Relaxed structures: Pnnm InS(100) on P21/m HfSe3(101)

3 cells of InS(100) on 3 of HfSe3(101), with [01-1] along [010]; the film is strained by +3.7% and −2.4% in the plane and −0.7% along its normal. The learned potential PET-MAD placed the film on the substrate, for up to three pairs of terminations. DFT then relaxed up to 6 Å on each side of the interface, with the rest of the substrate held and the rest of the film rigid, and the same atoms of each slab alone.

The interface (30 Hf, 60 In, 60 S and 90 Se atoms), relaxed in r2SCAN+rVV10:
240
Lattice="-11.1691 0 0 -3.723 -11.5024 0 0 0 60.48" pbc="T T F"
Se -10.236 -5.861 6.724
Se -6.513 -5.861 6.724
Se -2.79 -5.861 6.724
Se -12.098 -2.934 6.988
Se -8.375 -2.934 6.988
Se -4.652 -2.934 6.988
Se -12.102 -11.022 7.924
Se -8.38 -11.022 7.924
Se -4.657 -11.022 7.924
Hf -10.24 -1.544 8.26
Hf -6.516 -1.544 8.26
Hf -2.793 -1.544 8.26
Se -10.24 -7.288 8.603
Se -6.517 -7.288 8.603
Se -2.794 -7.288 8.603
Hf -12.1 -5.285 8.624
Hf -8.377 -5.285 8.624
Hf -4.654 -5.285 8.624
Se -10.239 -3.731 9.859
Se -6.516 -3.731 9.859
Se -2.793 -3.731 9.859
Se -8.372 -0.605 10.021
Se -4.649 -0.605 10.021
Se -0.926 -0.605 10.021
Se -13.962 -9.045 11.212
Se -10.239 -9.045 11.212
Se -6.516 -9.045 11.212
Se -12.099 -6.079 11.437
Se -8.376 -6.079 11.437
Se -4.653 -6.079 11.437
Hf -10.238 -4.465 12.58
Hf -6.515 -4.465 12.58
Hf -2.792 -4.465 12.58
Se -8.377 -2.459 12.558
Se -4.654 -2.459 12.558
Se -0.931 -2.459 12.558
Se -13.961 -10.429 13.113
Se -10.238 -10.429 13.113
Se -6.515 -10.429 13.113
Hf -12.1 -8.422 13.091
Hf -8.377 -8.422 13.091
Hf -4.654 -8.422 13.091
Se -10.238 -6.813 14.22
Se -6.515 -6.813 14.22
Se -2.792 -6.813 14.22
Se -12.1 -3.843 14.475
Se -8.377 -3.843 14.475
Se -4.654 -3.843 14.475
Se -10.238 -0.631 15.598
Se -6.515 -0.631 15.598
Se -2.792 -0.631 15.598
Se -12.1 -9.164 15.852
Se -8.377 -9.164 15.852
Se -4.654 -9.164 15.852
Hf -10.238 -7.554 16.981
Hf -6.515 -7.554 16.981
Hf -2.792 -7.554 16.981
Se -12.1 -5.547 16.959
Se -8.377 -5.547 16.959
Se -4.654 -5.547 16.959
Se -10.238 -2.015 17.514
Se -6.515 -2.015 17.514
Se -2.792 -2.015 17.514
Hf -8.377 -0.009 17.492
Hf -4.654 -0.009 17.492
Hf -0.931 -0.009 17.492
Se -13.961 -9.901 18.621
Se -10.238 -9.901 18.621
Se -6.515 -9.901 18.621
Se -12.1 -6.932 18.875
Se -8.377 -6.932 18.875
Se -4.654 -6.932 18.875
Se -10.238 -3.719 19.998
Se -6.515 -3.719 19.998
Se -2.792 -3.719 19.998
Se -8.377 -0.75 20.253
Se -4.654 -0.75 20.253
Se -0.931 -0.75 20.253
Hf -13.961 -10.642 21.382
Hf -10.238 -10.642 21.382
Hf -6.515 -10.642 21.382
Se -12.1 -8.636 21.36
Se -8.377 -8.636 21.36
Se -4.654 -8.636 21.36
Se -10.238 -5.104 21.915
Se -6.515 -5.104 21.915
Se -2.792 -5.104 21.915
Hf -12.1 -3.097 21.893
Hf -8.377 -3.097 21.893
Hf -4.654 -3.097 21.893
Se -10.235 -1.487 23.025
Se -6.517 -1.485 23.039
Se -2.797 -1.485 23.024
Se -12.101 -10.03 23.27
Se -8.375 -10.026 23.27
Se -4.65 -10.013 23.277
Se -6.511 -6.991 24.44
Se -10.295 -7.028 24.537
Se -2.742 -6.862 24.53
Se -8.366 -3.837 24.591
Se -4.66 -3.83 24.619
Se -12.107 -3.855 24.662
Se -0.951 -0.242 25.745
Hf -10.232 -2.252 25.785
Hf -6.515 -2.275 25.831
Hf -2.793 -2.199 25.78
Se -4.692 -0.24 25.837
Se -8.377 -0.256 25.889
Hf -4.711 -6.066 26.2
Hf -8.384 -6.037 26.189
Hf -12.097 -6.159 26.42
Se -6.547 -8.065 26.556
Se -2.907 -8.111 26.556
Se -10.191 -8.084 26.654
Se -10.183 -4.565 27.367
Se -2.849 -4.483 27.387
Se -6.517 -4.635 27.504
Se -8.37 -1.739 27.724
Se -4.642 -1.655 27.724
Se -0.867 -1.599 27.697
S -14.032 -10.211 28.886
S -12.052 -6.665 29.202
In -1.799 -4.448 29.824
S -11.012 -3.068 30.192
In -13.365 -8.449 30.407
In -9.121 -5.365 30.53
In -10.894 -0.511 30.452
S -5.731 -11.318 31.249
S -4.412 -7.482 31.221
S -3.592 -3.591 31.28
In -8.727 -1.4 32.003
In -11.231 -9.12 32.053
S -10.388 -11.481 32.356
In -5.284 -9.32 32.768
In -2.731 -1.695 32.795
In -4.105 -5.553 32.863
S -8.471 -3.7 32.892
S -9.683 -7.45 32.953
S -12.933 -6.252 33.518
S -14.142 -10.118 33.61
S -11.645 -2.433 33.608
In -7.633 -8.341 33.983
In -6.407 -4.471 34.006
In -4.975 -0.7 34.082
In -13.233 -8.243 35.125
In -11.968 -4.48 35.079
In -10.783 -0.628 35.181
S -8.631 -10.121 35.566
S -7.388 -6.276 35.56
S -6.14 -2.415 35.563
S -5.603 -11.301 35.824
S -4.348 -7.479 35.807
S -3.083 -3.662 35.819
In -10.887 -9.285 36.266
In -9.646 -5.451 36.266
In -8.405 -1.617 36.266
In -5.302 -9.284 37.365
In -4.061 -5.45 37.365
In -2.82 -1.615 37.365
S -11.183 -11.319 37.841
S -9.942 -7.485 37.841
S -8.701 -3.651 37.841
S -14.184 -10.095 38.024
S -12.943 -6.261 38.024
S -11.702 -2.427 38.024
In -7.652 -8.296 38.491
In -6.411 -4.462 38.491
In -5.17 -0.628 38.491
In -13.238 -8.296 39.6
In -11.997 -4.462 39.6
In -10.756 -0.628 39.6
S -8.598 -10.096 40.069
S -7.357 -6.262 40.069
S -6.116 -2.428 40.069
S -5.601 -11.318 40.246
S -4.36 -7.484 40.246
S -3.119 -3.65 40.246
In -10.887 -9.285 40.724
In -9.646 -5.451 40.724
In -8.405 -1.617 40.724
In -5.302 -9.284 41.823
In -4.061 -5.45 41.823
In -2.82 -1.615 41.823
S -11.183 -11.319 42.299
S -9.942 -7.485 42.299
S -8.701 -3.651 42.299
S -14.184 -10.095 42.482
S -12.943 -6.261 42.482
S -11.702 -2.427 42.482
In -7.652 -8.296 42.95
In -6.411 -4.462 42.95
In -5.17 -0.628 42.95
In -13.238 -8.296 44.058
In -11.997 -4.462 44.058
In -10.756 -0.628 44.058
S -8.598 -10.096 44.527
S -7.357 -6.262 44.527
S -6.116 -2.428 44.527
S -5.601 -11.318 44.705
S -4.36 -7.484 44.705
S -3.119 -3.65 44.705
In -10.887 -9.285 45.183
In -9.646 -5.451 45.183
In -8.405 -1.617 45.183
In -5.302 -9.284 46.281
In -4.061 -5.45 46.281
In -2.82 -1.615 46.281
S -11.183 -11.319 46.757
S -9.942 -7.485 46.757
S -8.701 -3.651 46.757
S -14.184 -10.095 46.94
S -12.943 -6.261 46.94
S -11.702 -2.427 46.94
In -7.662 -8.288 47.365
In -6.421 -4.454 47.365
In -5.18 -0.62 47.365
In -13.115 -8.331 48.482
In -11.874 -4.497 48.482
In -10.633 -0.662 48.482
S -8.542 -10.116 48.952
S -7.301 -6.282 48.952
S -6.06 -2.448 48.952
S -5.285 -11.39 49.635
S -4.044 -7.556 49.635
S -2.803 -3.722 49.635
In -10.834 -9.328 49.775
In -9.593 -5.494 49.775
In -8.352 -1.659 49.775
In -5.897 -9.08 50.615
In -4.656 -5.246 50.615
In -3.415 -1.411 50.615
S -11.32 -11.289 51.306
S -10.079 -7.455 51.306
S -8.838 -3.621 51.306
In -7.942 -8.203 52.464
In -6.702 -4.369 52.464
In -5.46 -0.534 52.464
S -8.26 -10.223 53.76
S -7.019 -6.389 53.76
S -5.778 -2.555 53.76

The strained slab of Pnnm InS(100) alone (60 In and 60 S atoms), relaxed in r2SCAN+rVV10:
120
Lattice="-11.1691 0 0 -3.723 -11.5024 0 0 0 38.4" pbc="T T F"
S -13.929 -10.229 6.664
S -12.689 -6.395 6.665
S -11.448 -2.56 6.664
In -13.525 -8.236 7.977
In -12.284 -4.401 7.977
In -11.043 -0.567 7.977
S -5.724 -11.288 9.169
S -4.483 -7.454 9.169
S -3.242 -3.62 9.169
In -11.565 -9.207 9.86
In -10.323 -5.373 9.859
In -9.083 -1.538 9.86
In -5.262 -9.314 10.672
In -4.021 -5.48 10.672
In -2.78 -1.646 10.672
S -10.957 -11.496 10.843
S -9.715 -7.663 10.84
S -8.473 -3.828 10.838
S -14.156 -10.088 11.551
S -12.915 -6.254 11.551
S -11.673 -2.42 11.551
In -7.573 -8.367 11.959
In -6.333 -4.533 11.959
In -5.091 -0.699 11.959
In -13.243 -8.269 13.122
In -12.002 -4.435 13.121
In -10.76 -0.601 13.122
S -8.641 -10.127 13.503
S -7.4 -6.293 13.503
S -6.159 -2.459 13.503
S -5.598 -11.313 13.77
S -4.357 -7.479 13.77
S -3.116 -3.645 13.77
In -10.889 -9.289 14.221
In -9.648 -5.455 14.221
In -8.407 -1.621 14.221
In -5.304 -9.287 15.32
In -4.063 -5.453 15.32
In -2.822 -1.619 15.32
S -11.185 -11.323 15.796
S -9.944 -7.489 15.796
S -8.703 -3.655 15.796
S -14.186 -10.099 15.979
S -12.945 -6.265 15.979
S -11.704 -2.431 15.979
In -7.654 -8.3 16.447
In -6.413 -4.466 16.447
In -5.172 -0.632 16.447
In -13.24 -8.3 17.555
In -11.999 -4.466 17.555
In -10.758 -0.632 17.555
S -8.6 -10.1 18.024
S -7.359 -6.266 18.024
S -6.118 -2.431 18.024
S -5.603 -11.322 18.201
S -4.362 -7.487 18.201
S -3.121 -3.653 18.201
In -10.889 -9.289 18.68
In -9.648 -5.455 18.68
In -8.407 -1.621 18.68
In -5.304 -9.287 19.778
In -4.063 -5.453 19.778
In -2.822 -1.619 19.778
S -11.185 -11.323 20.254
S -9.944 -7.489 20.254
S -8.703 -3.655 20.254
S -14.186 -10.099 20.437
S -12.945 -6.265 20.437
S -11.704 -2.431 20.437
In -7.654 -8.3 20.905
In -6.413 -4.466 20.905
In -5.172 -0.632 20.905
In -13.24 -8.3 22.013
In -11.999 -4.466 22.013
In -10.758 -0.632 22.013
S -8.6 -10.1 22.482
S -7.359 -6.266 22.482
S -6.118 -2.431 22.482
S -5.603 -11.322 22.66
S -4.362 -7.487 22.66
S -3.121 -3.653 22.66
In -10.889 -9.289 23.138
In -9.648 -5.455 23.138
In -8.407 -1.621 23.138
In -5.304 -9.287 24.236
In -4.063 -5.453 24.236
In -2.822 -1.619 24.236
S -11.185 -11.323 24.712
S -9.944 -7.489 24.712
S -8.703 -3.655 24.712
S -14.186 -10.099 24.896
S -12.945 -6.265 24.896
S -11.704 -2.431 24.896
In -7.664 -8.292 25.32
In -6.423 -4.458 25.32
In -5.182 -0.624 25.32
In -13.117 -8.334 26.437
In -11.876 -4.5 26.437
In -10.635 -0.666 26.437
S -8.544 -10.12 26.907
S -7.303 -6.286 26.907
S -6.062 -2.451 26.907
S -5.287 -11.394 27.59
S -4.046 -7.56 27.59
S -2.805 -3.726 27.59
In -10.836 -9.331 27.73
In -9.595 -5.497 27.73
In -8.354 -1.663 27.73
In -5.899 -9.084 28.57
In -4.658 -5.249 28.57
In -3.417 -1.415 28.57
S -11.322 -11.293 29.261
S -10.082 -7.459 29.261
S -8.841 -3.625 29.261
In -7.945 -8.207 30.419
In -6.703 -4.372 30.419
In -5.462 -0.538 30.419
S -8.262 -10.227 31.715
S -7.021 -6.392 31.715
S -5.78 -2.558 31.715

The interface (30 Hf, 60 In, 60 S and 90 Se atoms), relaxed in r2SCAN+rVV10:
240
Lattice="-11.1691 0 0 -3.723 -11.5024 0 0 0 67.2" pbc="T T F"
Se -10.238 -5.415 7.603
Se -6.515 -5.415 7.603
Se -2.792 -5.415 7.603
Se -10.24 -7.165 9.198
Se -6.517 -7.165 9.198
Se -2.794 -7.165 9.198
Hf -12.101 -5.199 9.623
Hf -8.378 -5.199 9.623
Hf -4.655 -5.199 9.623
Se -10.24 -3.557 10.564
Se -6.517 -3.557 10.564
Se -2.794 -3.557 10.564
Se -13.965 -8.999 11.866
Se -10.242 -8.999 11.866
Se -6.519 -8.999 11.866
Se -12.102 -6.076 12.184
Se -8.379 -6.076 12.184
Se -4.656 -6.076 12.184
Hf -10.242 -4.417 13.271
Hf -6.519 -4.417 13.271
Hf -2.796 -4.417 13.271
Se -8.384 -2.428 13.278
Se -4.661 -2.428 13.278
Se -0.938 -2.428 13.278
Se -13.958 -10.437 13.727
Se -10.235 -10.437 13.727
Se -6.511 -10.437 13.727
Hf -12.102 -8.426 13.775
Hf -8.379 -8.426 13.775
Hf -4.656 -8.426 13.775
Se -10.238 -6.813 14.908
Se -6.515 -6.813 14.908
Se -2.792 -6.813 14.908
Se -12.1 -3.843 15.162
Se -8.377 -3.843 15.162
Se -4.654 -3.843 15.162
Se -10.238 -0.631 16.285
Se -6.515 -0.631 16.285
Se -2.792 -0.631 16.285
Se -12.1 -9.164 16.539
Se -8.377 -9.164 16.539
Se -4.654 -9.164 16.539
Se -12.1 -5.547 17.646
Se -8.377 -5.547 17.646
Se -4.654 -5.547 17.646
Hf -10.238 -7.554 17.668
Hf -6.515 -7.554 17.668
Hf -2.792 -7.554 17.668
Se -10.238 -2.015 18.202
Se -6.515 -2.015 18.202
Se -2.792 -2.015 18.202
Hf -8.377 -0.009 18.18
Hf -4.654 -0.009 18.18
Hf -0.931 -0.009 18.18
Se -13.961 -9.901 19.309
Se -10.238 -9.901 19.309
Se -6.515 -9.901 19.309
Se -12.1 -6.932 19.563
Se -8.377 -6.932 19.563
Se -4.654 -6.932 19.563
Se -10.238 -3.719 20.686
Se -6.515 -3.719 20.686
Se -2.792 -3.719 20.686
Se -8.377 -0.75 20.94
Se -4.654 -0.75 20.94
Se -0.931 -0.75 20.94
Se -12.1 -8.636 22.047
Se -8.377 -8.636 22.047
Se -4.654 -8.636 22.047
Hf -13.961 -10.642 22.069
Hf -10.238 -10.642 22.069
Hf -6.515 -10.642 22.069
Se -10.238 -5.104 22.603
Se -6.515 -5.104 22.603
Se -2.792 -5.104 22.603
Hf -12.1 -3.097 22.581
Hf -8.377 -3.097 22.581
Hf -4.654 -3.097 22.581
Se -10.238 -1.487 23.71
Se -6.515 -1.487 23.71
Se -2.792 -1.487 23.71
Se -12.1 -10.02 23.964
Se -8.377 -10.02 23.964
Se -4.654 -10.02 23.964
Se -10.238 -6.808 25.087
Se -6.515 -6.808 25.087
Se -2.792 -6.808 25.087
Se -12.1 -3.838 25.341
Se -8.377 -3.838 25.341
Se -4.654 -3.838 25.341
Hf -10.24 -2.225 26.471
Hf -6.515 -2.219 26.466
Hf -2.793 -2.221 26.47
Se -8.379 -0.216 26.523
Se -4.655 -0.22 26.476
Se -0.932 -0.217 26.537
Se -10.242 -8.213 26.985
Se -6.516 -8.202 26.994
Se -2.804 -8.205 26.991
Hf -12.102 -6.228 26.978
Hf -8.384 -6.226 26.98
Hf -4.656 -6.219 26.987
Se -10.245 -4.569 28.073
Se -6.528 -4.568 28.055
Se -2.787 -4.566 28.064
Se -8.376 -1.666 28.385
Se -0.93 -1.677 28.392
Se -4.655 -1.618 28.38
Se -12.119 -7.099 29.649
Se -8.375 -7.111 29.674
Se -4.667 -7.114 29.706
Hf -10.242 -5.49 30.61
Hf -6.517 -5.441 30.6
Hf -2.819 -5.449 30.612
Se -4.681 -3.457 30.9
Se -8.398 -3.511 31.077
Se -12.102 -3.547 31.185
Se -12.112 -5.415 32.642
Se -4.661 -5.11 32.618
Se -8.381 -5.279 32.651
S -5.133 -10.637 34.516
S -2.732 -2.896 34.541
S -3.541 -6.981 34.722
In -3.432 -4.8 35.831
In -4.675 -8.745 35.933
In -2.188 -0.967 35.872
S -6.805 -7.895 37.029
S -5.575 -4.082 37.013
S -4.328 -0.21 37.051
In -12.592 -5.767 37.671
In -11.353 -1.966 37.687
In -13.839 -9.65 37.755
In -6.326 -5.933 38.545
In -5.085 -2.106 38.517
In -7.588 -9.75 38.553
S -11.995 -8.076 38.642
S -10.678 -4.263 38.563
S -9.53 -0.442 38.715
S -5.319 -10.539 39.425
S -4.055 -6.714 39.404
S -2.804 -2.874 39.397
In -9.895 -8.797 39.818
In -8.625 -4.97 39.823
In -7.389 -1.158 39.824
In -4.394 -8.72 40.985
In -3.146 -4.891 40.965
In -1.913 -1.058 40.981
S -10.959 -10.566 41.352
S -9.719 -6.723 41.354
S -8.472 -2.906 41.373
S -6.676 -7.926 41.637
S -5.425 -4.096 41.634
S -4.195 -0.262 41.636
In -13.206 -9.737 42.088
In -11.965 -5.902 42.088
In -10.723 -2.068 42.088
In -7.62 -9.735 43.186
In -6.379 -5.901 43.186
In -5.138 -2.067 43.186
S -12.261 -7.936 43.663
S -11.02 -4.102 43.663
S -9.779 -0.268 43.663
S -5.334 -10.546 43.846
S -4.093 -6.712 43.846
S -2.852 -2.878 43.846
In -9.97 -8.748 44.313
In -8.729 -4.913 44.313
In -7.488 -1.079 44.313
In -4.387 -8.748 45.421
In -3.146 -4.914 45.421
In -1.905 -1.079 45.421
S -10.917 -10.547 45.891
S -9.676 -6.713 45.891
S -8.435 -2.879 45.891
S -6.679 -7.935 46.068
S -5.438 -4.101 46.068
S -4.197 -0.267 46.068
In -13.206 -9.737 46.546
In -11.965 -5.902 46.546
In -10.723 -2.068 46.546
In -7.62 -9.735 47.645
In -6.379 -5.901 47.645
In -5.138 -2.067 47.645
S -12.261 -7.936 48.121
S -11.02 -4.102 48.121
S -9.779 -0.268 48.121
S -5.334 -10.546 48.304
S -4.093 -6.712 48.304
S -2.852 -2.878 48.304
In -9.97 -8.748 48.771
In -8.729 -4.913 48.771
In -7.488 -1.079 48.771
In -4.387 -8.748 49.88
In -3.146 -4.914 49.88
In -1.905 -1.079 49.88
S -10.917 -10.547 50.349
S -9.676 -6.713 50.349
S -8.435 -2.879 50.349
S -6.679 -7.935 50.526
S -5.438 -4.101 50.526
S -4.197 -0.267 50.526
In -13.206 -9.737 51.004
In -11.965 -5.902 51.004
In -10.723 -2.068 51.004
In -7.62 -9.735 52.103
In -6.379 -5.901 52.103
In -5.138 -2.067 52.103
S -12.261 -7.936 52.579
S -11.02 -4.102 52.579
S -9.779 -0.268 52.579
S -5.334 -10.546 52.762
S -4.093 -6.712 52.762
S -2.852 -2.878 52.762
In -9.981 -8.74 53.187
In -8.74 -4.906 53.187
In -7.499 -1.071 53.187
In -4.265 -8.782 54.304
In -3.024 -4.948 54.304
In -1.783 -1.114 54.304
S -10.861 -10.567 54.774
S -9.62 -6.733 54.774
S -8.379 -2.899 54.774
S -6.362 -8.008 55.457
S -5.121 -4.173 55.457
S -3.88 -0.339 55.457
In -13.152 -9.779 55.597
In -11.912 -5.945 55.597
In -10.67 -2.111 55.597
In -8.216 -9.531 56.437
In -6.975 -5.697 56.437
In -5.733 -1.863 56.437
S -12.398 -7.907 57.128
S -11.157 -4.072 57.128
S -9.916 -0.238 57.128
In -10.261 -8.654 58.286
In -9.02 -4.82 58.286
In -7.779 -0.986 58.286
S -10.579 -10.674 59.582
S -9.338 -6.84 59.582
S -8.097 -3.006 59.582
